Relaxed point defects in ZrO2 (P21/c)

Each is one defect in a periodic cell, named by the atoms that it adds and removes. Nearby atoms may have rearranged, and its site needn't be the most stable one. Unless it was free, the lattice is the bulk crystal's, which may come from another functional.

One interstitial Li atom (LiO48Zr24), relaxed in r2SCAN with the lattice free:
73
Lattice="-6.0687 -5.2085 5.3122 -6.0908 5.2444 5.3219 8.7927 -0.0385 -21.1246" pbc="T T T"
O 5.258 0.841 -17.642
Zr 6.99 -0.251 -17.385
Zr 4.057 -2.862 -16.93
Zr 4.051 2.37 -16.931
O 2.966 -1.281 -15.704
O 2.943 3.945 -15.701
O 4.8 1.728 -15.025
Zr 3.603 0.216 -14.296
O 2.047 -3.892 -13.285
O 2.016 1.345 -13.3
O 2.512 -1.349 -13.079
O 2.502 3.88 -13.064
O 4.347 0.88 -12.367
O -0.832 0.861 -12.331
Zr 0.924 -0.215 -12.083
O -0.273 -1.752 -11.379
O -0.292 3.47 -11.345
O 1.584 1.281 -10.671
O 2.069 -1.269 -10.47
O -1.284 1.738 -9.68
Zr 0.479 -2.406 -9.484
Zr 0.439 2.835 -9.439
Zr 2.736 0.228 -9.061
Zr -2.48 0.218 -8.96
O -0.718 -0.88 -8.748
O -0.746 4.368 -8.704
O 1.13 1.334 -8.047
O 1.667 -1.38 -7.869
O -1.7 0.838 -7.002
Zr 0.143 -0.265 -6.944
Zr -2.907 -2.8 -6.345
Zr -2.937 2.402 -6.35
O -1.206 3.485 -6.064
O -1.176 -1.641 -6.044
O 0.567 1.204 -5.379
O -4.533 1.285 -5.324
O 1.193 -1.289 -5.201
O -4.032 -1.245 -5.107
Li -1.291 0.279 -5.026
O -2.153 -3.441 -4.427
O -2.197 1.731 -4.411
Zr -0.402 -2.399 -4.167
Zr -0.436 2.878 -4.137
Zr -3.5 0.225 -3.634
O -1.627 -0.79 -3.509
O -5.013 1.367 -2.677
O -4.501 -1.335 -2.467
O -2.641 -4.37 -1.792
O -2.665 0.847 -1.767
Zr -6.097 -0.204 -1.462
Zr -0.898 -0.209 -1.532
Zr -3.828 -2.835 -1.067
Zr -3.821 2.395 -1.053
O -2.088 -1.757 -0.848
O -5.427 1.285 -0.051
O -4.933 -1.266 0.158
O -3.111 -3.454 0.831
O -3.082 1.761 0.857
Zr -4.273 0.236 1.573
O -2.533 -0.856 1.818
O -7.695 -0.817 1.855
O -5.875 -3.858 2.561
O -5.865 1.362 2.572
O -5.379 -1.319 2.795
O -5.407 3.905 2.774
Zr -6.973 -0.191 3.796
O -8.149 -1.737 4.492
O -6.319 -3.938 5.201
O -6.336 1.298 5.2
Zr -7.41 -2.357 6.421
Zr -7.433 2.864 6.417
Zr -10.357 0.247 6.882
O -8.608 -0.821 7.121
